Relaxed structures from a DFT study of Sn at the Σ19 (116)[1-10] symmetric tilt grain boundary in bcc Mo

They can include metastable forms and reference structures, such as a clean host or a free molecule. Learned potentials proposed many of the starting structures, and made any amorphous part.

A periodic cell (Mo107Sn), relaxed in r2SCAN with the first 14 atoms held:
108
Lattice="4.4559 6.867 0 -4.4559 6.867 0 0 0 28.1963" pbc="T T T"
Mo 1.114 2.808 0.49
Mo -1.114 4.983 0.503
Mo 1.114 9.675 0.49
Mo -1.114 11.85 0.503
Mo -3.342 7.111 1.03
Mo 1.114 7.111 1.03
Mo -1.114 2.448 1.872
Mo -1.114 9.315 1.872
Mo -1.114 6.894 26.593
Mo 3.342 6.894 26.593
Mo 1.114 4.845 27.133
Mo 1.114 11.712 27.133
Mo -1.114 2.544 27.307
Mo -1.114 9.411 27.307
Mo 1.115 4.701 2.197
Mo 1.115 11.568 2.198
Mo -1.114 6.806 2.635
Mo 3.342 6.805 2.634
Mo 1.115 2.079 3.314
Mo 1.114 8.946 3.313
Mo -1.113 4.295 3.73
Mo -1.114 11.162 3.732
Mo -3.341 6.447 4.222
Mo 1.114 6.447 4.222
Mo -1.113 1.736 4.8
Mo -1.112 8.603 4.797
Mo 1.116 3.921 5.273
Mo 1.115 10.788 5.273
Mo -1.113 6.091 5.756
Mo 3.343 6.091 5.755
Mo -3.341 8.245 6.303
Mo 1.116 8.245 6.303
Mo -1.113 3.552 6.8
Mo -1.113 10.417 6.805
Mo -3.342 5.723 7.299
Mo 1.116 5.723 7.299
Mo -1.113 7.875 7.841
Mo 3.343 7.876 7.848
Mo 1.114 3.184 8.336
Mo 1.116 10.051 8.336
Mo -1.113 5.358 8.827
Mo 3.344 5.356 8.823
Mo -3.341 7.523 9.357
Mo 1.117 7.522 9.357
Mo -1.112 2.822 9.868
Mo -1.112 9.685 9.889
Mo 1.119 5.019 10.317
Mo 1.113 11.885 10.317
Mo -1.112 7.157 10.927
Mo 3.344 7.165 10.926
Mo 1.122 2.431 11.406
Mo 1.11 9.298 11.407
Mo -1.112 4.668 11.817
Mo -1.113 11.526 11.814
Mo -3.312 6.827 12.469
Mo 1.09 6.828 12.47
Mo -1.112 2.08 12.965
Mo -1.113 8.854 13.029
Mo 1.124 4.293 13.202
Mo 1.107 11.16 13.201
Mo 1.094 1.881 14.618
Mo -1.112 4.091 14.581
Mo 1.14 8.749 14.62
Mo -1.112 10.79 14.6
Sn 3.344 6.655 14.721
Mo -1.111 6.613 15.129
Mo 1.111 4.445 15.983
Mo 1.121 11.313 15.983
Mo -1.112 2.195 16.316
Mo -1.112 9.019 16.315
Mo -3.313 6.944 16.803
Mo 1.088 6.946 16.801
Mo -1.112 4.78 17.418
Mo -1.113 11.658 17.415
Mo 1.113 2.585 17.848
Mo 1.118 9.452 17.848
Mo -1.113 7.285 18.341
Mo 3.343 7.297 18.349
Mo 1.116 5.135 18.922
Mo 1.116 12.002 18.922
Mo -1.112 2.954 19.392
Mo -1.112 9.823 19.377
Mo -3.34 7.649 19.894
Mo 1.116 7.649 19.894
Mo -1.113 5.486 20.414
Mo 3.343 5.482 20.422
Mo 1.113 3.315 20.925
Mo 1.117 10.182 20.926
Mo -1.113 8.002 21.411
Mo 3.343 8.003 21.407
Mo -3.343 5.853 21.969
Mo 1.118 5.853 21.969
Mo -1.112 3.676 22.454
Mo -1.113 10.542 22.45
Mo -3.34 8.372 22.952
Mo 1.115 8.372 22.953
Mo -1.112 6.204 23.479
Mo 3.344 6.204 23.481
Mo 1.115 4.043 24.001
Mo 1.115 10.91 24.001
Mo -1.113 1.837 24.428
Mo -1.113 8.706 24.432
Mo -3.34 6.563 25.052
Mo 1.115 6.563 25.053
Mo -1.112 4.426 25.526
Mo -1.113 11.294 25.524
Mo 1.115 2.186 25.934
Mo 1.114 9.052 25.934

A periodic cell (Mo107Sn), relaxed in r2SCAN with the first 14 atoms held:
108
Lattice="4.4559 6.867 0 -4.4559 6.867 0 0 0 28.1963" pbc="T T T"
Mo 1.114 2.808 0.49
Mo -1.114 4.983 0.503
Mo 1.114 9.675 0.49
Mo -1.114 11.85 0.503
Mo -3.342 7.111 1.03
Mo 1.114 7.111 1.03
Mo -1.114 2.448 1.872
Mo -1.114 9.315 1.872
Mo -1.114 6.894 26.593
Mo 3.342 6.894 26.593
Mo 1.114 4.845 27.133
Mo 1.114 11.712 27.133
Mo -1.114 2.544 27.307
Mo -1.114 9.411 27.307
Mo 1.114 4.698 2.199
Mo 1.114 11.565 2.199
Mo -1.114 6.803 2.633
Mo 3.341 6.803 2.633
Mo 1.114 2.077 3.314
Mo 1.114 8.942 3.319
Mo -1.114 4.292 3.731
Mo -1.115 11.159 3.731
Mo -3.343 6.442 4.225
Mo 1.113 6.443 4.22
Mo -1.115 1.73 4.792
Mo -1.113 8.597 4.793
Mo 1.114 3.91 5.276
Mo 1.114 10.779 5.272
Mo -1.111 6.082 5.752
Mo 3.339 6.082 5.752
Mo -3.342 8.231 6.307
Mo 1.114 8.23 6.316
Mo -1.117 3.543 6.803
Mo -1.111 10.41 6.803
Mo -3.342 5.713 7.307
Mo 1.113 5.709 7.299
Mo -1.113 7.872 7.828
Mo 3.341 7.872 7.828
Mo 1.114 3.175 8.343
Mo 1.114 10.047 8.333
Mo -1.115 5.346 8.818
Mo 3.343 5.346 8.818
Mo -3.341 7.5 9.353
Mo 1.114 7.511 9.366
Mo -1.115 2.806 9.88
Mo -1.112 9.673 9.879
Mo 1.114 4.991 10.318
Mo 1.114 11.854 10.323
Mo -1.142 7.153 10.885
Mo 3.371 7.153 10.886
Mo 1.114 2.371 11.395
Mo 1.115 9.303 11.407
Mo -1.118 4.668 11.808
Mo -1.11 11.534 11.807
Mo -3.342 6.791 12.494
Sn 1.114 6.777 12.797
Mo -1.147 1.965 13.048
Mo -1.082 8.832 13.051
Mo 1.114 4.066 13.182
Mo 1.115 11.17 13.213
Mo 1.116 1.868 14.607
Mo -1.101 4.071 14.581
Mo -1.126 10.94 14.581
Mo 1.114 8.841 14.726
Mo -1.144 6.636 15.185
Mo 3.37 6.637 15.184
Mo 1.115 4.455 15.964
Mo 1.114 11.317 15.97
Mo -1.105 2.196 16.32
Mo -1.122 9.063 16.319
Mo -3.342 6.949 16.764
Mo 1.114 6.964 16.777
Mo -1.109 4.808 17.422
Mo -1.119 11.675 17.422
Mo 1.114 2.595 17.837
Mo 1.114 9.469 17.863
Mo -1.112 7.307 18.35
Mo 3.339 7.307 18.35
Mo 1.114 5.142 18.916
Mo 1.115 12.011 18.913
Mo -1.114 2.961 19.391
Mo -1.113 9.828 19.39
Mo -3.341 7.655 19.88
Mo 1.115 7.656 19.878
Mo -1.113 5.499 20.421
Mo 3.341 5.499 20.421
Mo 1.114 3.325 20.922
Mo 1.114 10.194 20.93
Mo -1.115 8.018 21.418
Mo 3.343 8.018 21.417
Mo -3.342 5.864 21.966
Mo 1.115 5.865 21.967
Mo -1.113 3.688 22.454
Mo -1.114 10.554 22.454
Mo -3.342 8.38 22.948
Mo 1.115 8.379 22.947
Mo -1.114 6.211 23.481
Mo 3.343 6.211 23.481
Mo 1.115 4.049 24
Mo 1.115 10.916 24.003
Mo -1.113 1.843 24.433
Mo -1.114 8.71 24.432
Mo -3.341 6.568 25.051
Mo 1.114 6.568 25.052
Mo -1.114 4.433 25.526
Mo -1.113 11.299 25.527
Mo 1.114 2.189 25.932
Mo 1.114 9.056 25.932

A periodic cell (Mo107Sn), relaxed in r2SCAN with the first 14 atoms held:
108
Lattice="4.4559 6.867 0 -4.4559 6.867 0 0 0 28.1963" pbc="T T T"
Mo 1.114 2.808 0.49
Mo -1.114 4.983 0.503
Mo 1.114 9.675 0.49
Mo -1.114 11.85 0.503
Mo -3.342 7.111 1.03
Mo 1.114 7.111 1.03
Mo -1.114 2.448 1.872
Mo -1.114 9.315 1.872
Mo -1.114 6.894 26.593
Mo 3.342 6.894 26.593
Mo 1.114 4.845 27.133
Mo 1.114 11.712 27.133
Mo -1.114 2.544 27.307
Mo -1.114 9.411 27.307
Mo 1.114 4.702 2.196
Mo 1.114 11.569 2.196
Mo -1.114 6.808 2.632
Mo 3.341 6.808 2.633
Mo 1.114 2.084 3.311
Mo 1.114 8.95 3.313
Mo -1.114 4.3 3.727
Mo -1.114 11.167 3.728
Mo -3.342 6.453 4.218
Mo 1.114 6.452 4.216
Mo -1.115 1.743 4.796
Mo -1.112 8.61 4.796
Mo 1.115 3.93 5.271
Mo 1.115 10.796 5.268
Mo -1.113 6.102 5.752
Mo 3.343 6.103 5.752
Mo -3.341 8.259 6.295
Mo 1.114 8.257 6.302
Mo -1.114 3.565 6.796
Mo -1.113 10.431 6.796
Mo -3.342 5.735 7.296
Mo 1.115 5.737 7.294
Mo -1.115 7.89 7.837
Mo 3.344 7.89 7.837
Mo 1.115 3.199 8.338
Mo 1.115 10.064 8.332
Mo -1.109 5.372 8.824
Mo 3.34 5.372 8.823
Mo -3.34 7.54 9.334
Mo 1.115 7.543 9.358
Mo -1.109 2.843 9.867
Mo -1.116 9.711 9.868
Mo 1.115 5.04 10.318
Mo 1.115 11.903 10.32
Mo -1.098 7.179 10.904
Mo 3.329 7.178 10.904
Mo 1.115 2.462 11.389
Mo 1.116 9.345 11.412
Mo -1.111 4.702 11.822
Mo -1.116 11.568 11.821
Mo -3.342 6.825 12.368
Mo 1.115 6.83 12.474
Mo -1.18 2.025 12.953
Mo -1.045 8.891 12.954
Mo 1.115 4.358 13.193
Mo 1.115 11.245 13.237
Sn 1.115 1.734 14.609
Mo -1.095 4.003 14.603
Mo 1.116 8.733 14.592
Mo -1.129 10.87 14.604
Mo -1.134 6.563 15.122
Mo 3.366 6.564 15.119
Mo 1.115 4.433 15.986
Mo 1.115 11.255 15.971
Mo -1.148 2.134 16.36
Mo -1.078 9.001 16.36
Mo 1.115 6.895 16.739
Mo -3.34 6.868 16.84
Mo -1.111 4.758 17.433
Mo -1.115 11.625 17.434
Mo 1.115 2.552 17.868
Mo 1.115 9.423 17.855
Mo -1.1 7.258 18.354
Mo 3.33 7.258 18.354
Mo 1.116 5.109 18.923
Mo 1.115 11.966 18.923
Mo -1.111 2.928 19.406
Mo -1.114 9.795 19.407
Mo -3.341 7.616 19.904
Mo 1.115 7.616 19.88
Mo -1.111 5.461 20.428
Mo 3.341 5.461 20.428
Mo 1.115 3.292 20.925
Mo 1.115 10.155 20.931
Mo -1.116 7.985 21.422
Mo 3.346 7.985 21.422
Mo -3.341 5.833 21.971
Mo 1.115 5.836 21.971
Mo -1.113 3.662 22.464
Mo -1.114 10.529 22.464
Mo -3.341 8.357 22.957
Mo 1.115 8.356 22.951
Mo -1.113 6.191 23.484
Mo 3.343 6.191 23.484
Mo 1.115 4.031 24.003
Mo 1.115 10.898 24.007
Mo -1.114 1.826 24.436
Mo -1.112 8.693 24.436
Mo -3.341 6.555 25.053
Mo 1.115 6.554 25.055
Mo -1.114 4.422 25.529
Mo -1.112 11.289 25.53
Mo 1.115 2.181 25.935
Mo 1.114 9.045 25.933

A periodic cell (Mo107Sn), relaxed in r2SCAN with the first 14 atoms held:
108
Lattice="4.4559 6.867 0 -4.4559 6.867 0 0 0 28.1963" pbc="T T T"
Mo 1.114 2.808 0.49
Mo -1.114 4.983 0.503
Mo 1.114 9.675 0.49
Mo -1.114 11.85 0.503
Mo -3.342 7.111 1.03
Mo 1.114 7.111 1.03
Mo -1.114 2.448 1.872
Mo -1.114 9.315 1.872
Mo -1.114 6.894 26.593
Mo 3.342 6.894 26.593
Mo 1.114 4.845 27.133
Mo 1.114 11.712 27.133
Mo -1.114 2.544 27.307
Mo -1.114 9.411 27.307
Mo 1.113 4.69 2.192
Mo 1.115 11.558 2.193
Mo -1.114 6.79 2.629
Mo 3.341 6.79 2.628
Mo 1.113 2.052 3.306
Mo 1.114 8.919 3.307
Mo -1.114 4.269 3.725
Mo -1.114 11.136 3.73
Mo -3.343 6.416 4.217
Mo 1.114 6.416 4.217
Mo -1.113 8.564 4.786
Mo 3.342 8.563 4.792
Mo 1.115 3.878 5.259
Mo 1.114 10.745 5.259
Mo -1.114 6.041 5.747
Mo 3.342 6.044 5.747
Mo -3.339 8.187 6.296
Mo 1.11 8.187 6.296
Mo -1.114 3.487 6.793
Mo -1.114 10.358 6.8
Mo -3.345 5.658 7.287
Mo 1.116 5.658 7.287
Mo -1.114 7.803 7.817
Mo 3.342 7.803 7.841
Mo 1.116 3.115 8.314
Mo 1.112 9.983 8.314
Mo -1.114 5.276 8.799
Mo 3.342 5.289 8.806
Mo -3.354 7.434 9.35
Mo 1.126 7.434 9.35
Mo -1.114 2.729 9.867
Mo -1.114 9.596 9.858
Mo 1.118 4.926 10.29
Mo 1.11 11.793 10.291
Mo -1.114 7.023 10.855
Mo 3.342 7.05 10.958
Mo 1.082 2.298 11.358
Mo 1.146 9.165 11.358
Mo -1.114 4.547 11.771
Mo -1.114 11.449 11.768
Mo -3.326 6.704 12.533
Mo 1.098 6.705 12.534
Mo -1.114 1.953 13.095
Mo 1.135 4.14 13.135
Sn -1.114 8.638 13.112
Mo 1.093 11.007 13.136
Mo -1.113 4.247 14.515
Mo -1.114 11.092 14.585
Mo 1.03 1.96 14.715
Mo 1.199 8.827 14.716
Mo 3.343 6.716 15.216
Mo -1.113 6.703 15.32
Mo 1.117 4.55 15.938
Mo 1.113 11.418 15.938
Mo -1.114 2.322 16.311
Mo -1.113 9.167 16.333
Mo -3.357 7.035 16.797
Mo 1.13 7.034 16.797
Mo -1.114 4.888 17.412
Mo -1.114 11.755 17.424
Mo 1.116 2.682 17.857
Mo 1.112 9.548 17.858
Mo -1.115 7.38 18.379
Mo 3.342 7.384 18.355
Mo -3.347 5.209 18.91
Mo 1.119 5.209 18.911
Mo -1.114 3.026 19.392
Mo -1.114 9.891 19.387
Mo -3.341 7.716 19.887
Mo 1.113 7.716 19.887
Mo -1.113 5.554 20.424
Mo 3.342 5.555 20.428
Mo 1.113 3.38 20.93
Mo 1.115 10.246 20.93
Mo -1.114 8.072 21.427
Mo 3.343 8.069 21.421
Mo -3.341 5.91 21.969
Mo 1.114 5.91 21.968
Mo -1.114 3.73 22.457
Mo -1.113 10.596 22.454
Mo -3.343 8.418 22.949
Mo 1.116 8.418 22.949
Mo -1.113 6.244 23.485
Mo 3.343 6.244 23.488
Mo 1.115 4.078 24.003
Mo 1.115 10.945 24.003
Mo -1.114 1.869 24.433
Mo -1.113 8.737 24.435
Mo -3.342 6.587 25.055
Mo 1.115 6.586 25.055
Mo -1.113 4.447 25.528
Mo -1.113 11.313 25.528
Mo 1.114 2.205 25.93
Mo 1.113 9.07 25.931

A periodic cell (Mo108Sn), relaxed in r2SCAN with the first 14 atoms held:
109
Lattice="4.4559 6.867 0 -4.4559 6.867 0 0 0 28.1963" pbc="T T T"
Mo 1.114 2.808 0.49
Mo -1.114 4.983 0.503
Mo 1.114 9.675 0.49
Mo -1.114 11.85 0.503
Mo -3.342 7.111 1.03
Mo 1.114 7.111 1.03
Mo -1.114 2.448 1.872
Mo -1.114 9.315 1.872
Mo -1.114 6.894 26.593
Mo 3.342 6.894 26.593
Mo 1.114 4.845 27.133
Mo 1.114 11.712 27.133
Mo -1.114 2.544 27.307
Mo -1.114 9.411 27.307
Mo 1.115 4.703 2.183
Mo 1.114 11.571 2.181
Mo -1.114 6.807 2.613
Mo 3.342 6.808 2.611
Mo 1.114 2.083 3.296
Mo 1.114 8.951 3.295
Mo -1.114 4.304 3.709
Mo -1.114 11.17 3.709
Mo -3.343 6.455 4.194
Mo 1.114 6.454 4.193
Mo -1.113 1.746 4.769
Mo -1.114 8.612 4.773
Mo 1.113 3.931 5.239
Mo 1.114 10.8 5.239
Mo -1.114 6.103 5.718
Mo 3.342 6.103 5.715
Mo -3.341 8.258 6.263
Mo 1.114 8.26 6.259
Mo -1.114 3.569 6.761
Mo -1.115 10.429 6.759
Mo -3.341 5.737 7.253
Mo 1.114 5.737 7.253
Mo -1.115 7.893 7.793
Mo 3.343 7.898 7.781
Mo 1.112 3.206 8.288
Mo 1.115 10.073 8.287
Mo -1.113 5.383 8.779
Mo 3.344 5.369 8.766
Mo -3.339 7.548 9.289
Mo 1.119 7.55 9.273
Mo -1.114 2.863 9.826
Mo -1.116 9.697 9.821
Mo 1.114 5.021 10.259
Mo 1.109 11.888 10.261
Mo -1.11 7.184 10.846
Mo 3.344 7.197 10.806
Mo 1.108 2.471 11.35
Mo 1.118 9.335 11.348
Mo -1.12 4.712 11.801
Mo -1.106 11.521 11.759
Mo 1.254 6.871 12.229
Mo -3.471 6.865 12.324
Mo -1.119 2.094 12.945
Mo -1.136 8.835 12.95
Mo 1.161 4.314 13.176
Mo 1.064 11.167 13.178
Mo 1.036 1.957 14.619
Mo -1.127 4.057 14.617
Mo -2.507 6.489 14.618
Sn 0.109 6.49 14.622
Mo 1.221 8.894 14.625
Mo -1.133 10.819 14.606
Mo 3.33 6.555 15.12
Mo 1.165 4.329 16.063
Mo 1.054 11.189 16.064
Mo -1.127 2.145 16.345
Mo -1.129 8.857 16.299
Mo -3.46 6.903 16.935
Mo 1.225 6.906 17.025
Mo -1.122 4.772 17.441
Mo -1.113 11.565 17.478
Mo 1.114 2.532 17.911
Mo 1.108 9.395 17.912
Mo -1.121 7.241 18.419
Mo 3.343 7.253 18.428
Mo 1.113 5.077 18.994
Mo 1.105 11.941 18.991
Mo -1.114 2.925 19.428
Mo -1.116 9.758 19.434
Mo -3.341 7.608 19.966
Mo 1.121 7.613 19.977
Mo -1.111 5.448 20.465
Mo 3.344 5.436 20.468
Mo 1.112 3.281 20.973
Mo 1.117 10.15 20.974
Mo -1.113 7.969 21.455
Mo 3.344 7.971 21.457
Mo -3.339 5.823 22.013
Mo 1.115 5.823 22.014
Mo -1.113 3.649 22.488
Mo -1.112 10.511 22.489
Mo -3.341 8.348 22.991
Mo 1.116 8.348 22.995
Mo -1.112 6.182 23.509
Mo 3.344 6.181 23.511
Mo 1.115 4.024 24.03
Mo 1.114 10.891 24.029
Mo -1.112 1.821 24.454
Mo -1.114 8.686 24.453
Mo 1.116 6.55 25.077
Mo -3.341 6.55 25.075
Mo -1.113 4.417 25.539
Mo -1.113 11.283 25.539
Mo 1.114 2.175 25.953
Mo 1.115 9.043 25.953

A periodic cell (Mo107Sn), relaxed in r2SCAN with the first 14 atoms held:
108
Lattice="4.4559 6.867 0 -4.4559 6.867 0 0 0 28.1963" pbc="T T T"
Mo 1.114 2.808 0.49
Mo -1.114 4.983 0.503
Mo 1.114 9.675 0.49
Mo -1.114 11.85 0.503
Mo -3.342 7.111 1.03
Mo 1.114 7.111 1.03
Mo -1.114 2.448 1.872
Mo -1.114 9.315 1.872
Mo -1.114 6.894 26.593
Mo 3.342 6.894 26.593
Mo 1.114 4.845 27.133
Mo 1.114 11.712 27.133
Mo -1.114 2.544 27.307
Mo -1.114 9.411 27.307
Mo 1.114 4.71 2.197
Mo 1.114 11.576 2.197
Mo -1.115 6.818 2.631
Mo 3.342 6.819 2.631
Mo 1.114 2.101 3.32
Mo 1.114 8.968 3.32
Mo -1.115 4.322 3.726
Mo -1.115 11.189 3.726
Mo -3.343 6.476 4.224
Mo 1.113 6.476 4.225
Mo -1.114 1.771 4.797
Mo -1.114 8.639 4.797
Mo 1.114 3.959 5.273
Mo 1.114 10.826 5.276
Mo -1.114 6.134 5.753
Mo 3.342 6.134 5.753
Mo -3.342 8.291 6.314
Mo 1.114 8.291 6.312
Mo -1.115 3.608 6.796
Mo -1.113 10.475 6.797
Mo -3.342 5.78 7.308
Mo 1.114 5.778 7.31
Mo -1.113 7.944 7.83
Mo 3.341 7.944 7.83
Mo 1.114 3.249 8.337
Mo 1.114 10.114 8.345
Mo -1.115 5.431 8.826
Mo 3.343 5.431 8.826
Mo -3.342 7.588 9.383
Mo 1.114 7.588 9.381
Mo -1.114 2.896 9.862
Mo -1.114 9.763 9.862
Mo 1.114 5.08 10.346
Mo 1.115 11.946 10.344
Mo -1.116 7.248 10.907
Mo 3.345 7.248 10.907
Mo 1.114 2.539 11.399
Mo 1.115 9.4 11.425
Mo -1.119 4.752 11.828
Mo -1.108 11.619 11.828
Mo -3.341 6.913 12.49
Mo 1.115 6.899 12.502
Mo -1.122 2.148 12.936
Mo -1.106 9.014 12.937
Mo 1.114 4.401 13.28
Mo 1.114 11.274 13.289
Mo -1.082 6.6 14.081
Mo 3.311 6.6 14.082
Mo 1.114 1.956 14.537
Mo -1.125 4.037 14.667
Mo 1.113 8.715 14.675
Mo -1.103 10.906 14.668
Mo 1.113 4.363 16.03
Mo 1.113 10.98 16.066
Mo -1.081 1.993 16.222
Mo -1.147 8.859 16.22
Sn -3.342 6.819 16.501
Mo 1.114 6.845 16.781
Mo -1.113 4.735 17.427
Mo -1.117 11.601 17.428
Mo 1.113 2.512 17.858
Mo 1.114 9.312 17.873
Mo -1.085 7.219 18.379
Mo 3.312 7.219 18.379
Mo 1.114 5.055 18.937
Mo 1.113 11.926 18.945
Mo -1.114 2.878 19.374
Mo -1.115 9.745 19.374
Mo -3.342 7.584 19.898
Mo 1.114 7.575 19.911
Mo -1.112 5.419 20.427
Mo 3.339 5.419 20.427
Mo 1.114 3.267 20.933
Mo 1.114 10.127 20.927
Mo -1.116 7.953 21.421
Mo 3.343 7.954 21.421
Mo -3.342 5.801 21.978
Mo 1.114 5.804 21.969
Mo -1.111 3.627 22.449
Mo -1.117 10.494 22.449
Mo -3.342 8.324 22.945
Mo 1.114 8.326 22.956
Mo -1.117 6.166 23.483
Mo 3.345 6.165 23.483
Mo 1.114 4.008 24.004
Mo 1.114 10.874 24.002
Mo -1.112 1.808 24.437
Mo -1.116 8.675 24.437
Mo -3.342 6.542 25.056
Mo 1.114 6.541 25.051
Mo -1.114 4.408 25.52
Mo -1.113 11.275 25.52
Mo 1.115 2.17 25.932
Mo 1.115 9.036 25.939

A periodic cell (Mo107Sn), relaxed in r2SCAN with the first 14 atoms held:
108
Lattice="4.4559 6.867 0 -4.4559 6.867 0 0 0 28.1963" pbc="T T T"
Mo 1.114 2.808 0.49
Mo -1.114 4.983 0.503
Mo 1.114 9.675 0.49
Mo -1.114 11.85 0.503
Mo -3.342 7.111 1.03
Mo 1.114 7.111 1.03
Mo -1.114 2.448 1.872
Mo -1.114 9.315 1.872
Mo -1.114 6.894 26.593
Mo 3.342 6.894 26.593
Mo 1.114 4.845 27.133
Mo 1.114 11.712 27.133
Mo -1.114 2.544 27.307
Mo -1.114 9.411 27.307
Mo 1.115 4.699 2.199
Mo 1.114 11.566 2.199
Mo -1.114 6.802 2.638
Mo 3.342 6.801 2.637
Mo 1.115 2.073 3.314
Mo 1.114 8.941 3.314
Mo -1.114 4.287 3.735
Mo -1.114 11.155 3.735
Mo -3.342 6.44 4.223
Mo 1.114 6.439 4.223
Mo -1.113 1.726 4.801
Mo -1.113 8.594 4.801
Mo 1.114 3.911 5.275
Mo 1.115 10.778 5.275
Mo -1.113 6.082 5.757
Mo 3.342 6.08 5.761
Mo -3.341 8.234 6.306
Mo 1.114 8.234 6.306
Mo -1.114 3.539 6.809
Mo -1.113 10.407 6.81
Mo -3.342 5.711 7.298
Mo 1.116 5.711 7.299
Mo -1.113 7.86 7.849
Mo 3.342 7.862 7.852
Mo 1.119 3.17 8.338
Mo 1.11 10.037 8.338
Mo -1.113 5.342 8.82
Mo 3.343 5.344 8.838
Mo -3.341 7.507 9.366
Mo 1.116 7.507 9.367
Mo -1.113 2.798 9.885
Mo -1.113 9.671 9.889
Mo 1.119 5.007 10.314
Mo 1.111 11.874 10.315
Mo -1.112 7.141 10.93
Mo 3.343 7.138 10.948
Mo 1.102 2.403 11.416
Mo 1.129 9.271 11.417
Mo -1.113 4.65 11.78
Mo -1.114 11.502 11.819
Mo -3.337 6.82 12.489
Mo 1.111 6.82 12.489
Mo -1.113 2.004 13.049
Mo -1.113 8.826 13.017
Mo 1.055 4.293 13.179
Mo 1.174 11.161 13.179
Mo 1.134 1.937 14.621
Mo -1.113 4.104 14.577
Mo 1.096 8.805 14.621
Sn -1.114 11.081 14.569
Mo -1.114 6.655 15.144
Mo 3.341 6.845 15.173
Mo 1.042 4.452 15.98
Mo 1.185 11.318 15.98
Mo -1.114 2.221 16.33
Mo -1.114 9.023 16.316
Mo -3.338 6.97 16.752
Mo 1.109 6.971 16.752
Mo -1.115 4.826 17.441
Mo -1.114 11.674 17.366
Mo 1.107 2.6 17.852
Mo 1.121 9.466 17.851
Mo -1.115 7.307 18.336
Mo 3.341 7.313 18.342
Mo 1.12 5.157 18.915
Mo 1.108 12.024 18.916
Mo -1.114 2.968 19.39
Mo -1.114 9.839 19.389
Mo -3.343 7.659 19.87
Mo 1.115 7.658 19.87
Mo -1.114 5.501 20.426
Mo 3.342 5.499 20.395
Mo 1.119 3.331 20.922
Mo 1.108 10.198 20.921
Mo -1.114 8.02 21.409
Mo 3.342 8.022 21.412
Mo -3.344 5.867 21.967
Mo 1.116 5.867 21.967
Mo -1.114 3.689 22.452
Mo -1.114 10.557 22.451
Mo -3.341 8.381 22.943
Mo 1.114 8.382 22.943
Mo -1.113 6.214 23.482
Mo 3.342 6.21 23.472
Mo 1.114 4.051 23.999
Mo 1.115 10.918 24
Mo -1.114 1.844 24.431
Mo -1.114 8.714 24.428
Mo -3.341 6.569 25.051
Mo 1.113 6.568 25.051
Mo -1.113 4.431 25.523
Mo -1.113 11.299 25.524
Mo 1.114 2.19 25.929
Mo 1.114 9.055 25.93

A slab (Mo107Sn), relaxed in r2SCAN with the first 14 atoms held:
108
Lattice="4.4559 6.867 0 -4.4559 6.867 0 0 0 39.98" pbc="T T F"
Mo -1.113 6.954 18.646
Mo 3.343 6.954 18.646
Mo 1.115 4.88 19.193
Mo 1.115 11.747 19.193
Mo -1.113 2.616 19.312
Mo -1.113 9.483 19.312
Mo 1.115 2.745 20.704
Mo -1.113 4.949 20.741
Mo 1.115 9.612 20.704
Mo -1.113 11.816 20.741
Mo -3.341 7.062 21.288
Mo 1.115 7.062 21.288
Mo -1.113 2.389 22.086
Mo -1.113 9.256 22.086
Mo -1.113 4.168 6.501
Mo -1.113 11.035 6.501
Mo 1.115 1.924 7
Mo 1.115 8.791 7
Mo -1.113 6.514 7.424
Mo 3.343 6.514 7.424
Mo 1.115 4.424 7.796
Mo 1.115 11.291 7.796
Mo -1.113 2.306 8.276
Mo -1.113 9.173 8.276
Mo -3.341 6.993 8.816
Mo 1.115 6.994 8.816
Mo -1.113 4.834 9.398
Mo -1.113 11.701 9.398
Mo 1.115 2.666 9.898
Mo 1.115 9.533 9.898
Mo -1.113 7.354 10.407
Mo 3.343 7.354 10.407
Mo -3.341 5.182 10.885
Mo 1.115 5.182 10.885
Mo -1.113 3.004 11.396
Mo -1.113 9.871 11.396
Mo -3.341 7.703 11.908
Mo 1.115 7.703 11.908
Mo -1.113 5.542 12.44
Mo 3.343 5.542 12.44
Mo 1.115 3.381 12.954
Mo 1.115 10.248 12.954
Mo -1.113 8.07 13.437
Mo 3.343 8.07 13.437
Mo -3.341 5.912 13.975
Mo 1.115 5.912 13.975
Mo -1.113 3.739 14.47
Mo -1.113 10.606 14.47
Mo -3.341 8.427 14.959
Mo 1.115 8.427 14.96
Mo -1.113 6.262 15.511
Mo 3.343 6.262 15.511
Mo 1.115 4.109 16.024
Mo 1.115 10.975 16.023
Mo -1.113 1.897 16.449
Mo -1.113 8.764 16.449
Mo -3.341 6.625 17.087
Mo 1.115 6.625 17.088
Mo -1.113 4.499 17.547
Mo -1.113 11.366 17.547
Mo 1.115 2.257 17.934
Mo 1.115 9.124 17.934
Mo 1.115 4.637 22.434
Mo 1.115 11.503 22.434
Mo -1.113 6.749 22.871
Mo 3.343 6.749 22.871
Mo 1.115 2.025 23.547
Mo 1.115 8.889 23.542
Mo -1.113 4.239 23.959
Mo -1.113 11.106 23.959
Mo -3.341 6.389 24.46
Mo 1.115 6.387 24.465
Mo -1.113 8.549 25.031
Mo 3.344 8.549 25.031
Mo 1.115 3.867 25.514
Mo 1.115 10.733 25.515
Mo -1.111 6.041 25.996
Mo 3.341 6.041 25.996
Mo -3.341 8.199 26.547
Mo 1.115 8.2 26.535
Mo -1.112 3.508 27.027
Mo -1.113 10.375 27.027
Mo -3.341 5.664 27.539
Mo 1.115 5.67 27.569
Mo -1.113 7.828 28.075
Mo 3.344 7.828 28.075
Mo 1.115 3.134 28.591
Mo 1.115 9.994 28.589
Mo -1.103 5.312 29.087
Mo 3.333 5.312 29.087
Mo -3.341 7.477 29.573
Mo 1.115 7.491 29.567
Mo -1.119 2.791 30.079
Mo -1.107 9.658 30.079
Mo 1.115 11.848 30.579
Mo 1.115 4.966 30.674
Mo -1.093 7.129 31.171
Mo 3.323 7.129 31.171
Mo 1.115 2.373 31.646
Mo 1.115 9.3 31.712
Mo -1.153 4.537 32.154
Mo -1.073 11.404 32.154
Mo -3.341 6.638 32.527
Mo 1.115 6.71 32.524
Mo -1.034 2.152 33.011
Mo -1.191 9.018 33.011
Mo 1.115 11.118 33.463
Sn 1.115 4.165 33.882
